Relaxed crystal structures

Ce5Hf2O12 (C2/m), relaxed in r2SCAN:
{"group": "C2/m", "cell": {"a": 12.875, "b": 6.188, "c": 7.547, "beta": 106.9}, "sites": [["Ce", "2a", 0, 0, 0], ["Ce", "4i", 0.3045, 0, 0.1407], ["Ce", "4i", 0.3043, 0, 0.6641], ["Hf", "4h", 0, 0.2435, 0.5], ["O", "4i", 0.0017, 0, 0.3163], ["O", "4i", 0.498, 0, 0.6851], ["O", "8j", 0.1551, 0.2485, 0.0731], ["O", "8j", 0.1666, 0.2704, 0.5873]]}

Ce6YO12 (R-3), relaxed in r2SCAN:
{"group": "R-3", "cell": {"a": 10.265, "c": 9.531}, "sites": [["Ce", "18f", 0.0484, 0.2566, 0.656], ["Y", "3a", 0, 0, 0], ["O", "18f", 0.035, 0.2203, 0.3975], ["O", "18f", 0.0369, 0.2127, 0.8925]]}

Ce6TaO12 (R-3), relaxed in r2SCAN:
{"group": "R-3", "cell": {"a": 10.152, "c": 9.709}, "sites": [["Ce", "18f", 0.0483, 0.2565, 0.653], ["Ta", "3a", 0, 0, 0], ["O", "18f", 0.0355, 0.2253, 0.4021], ["O", "18f", 0.0399, 0.1858, 0.8917]]}
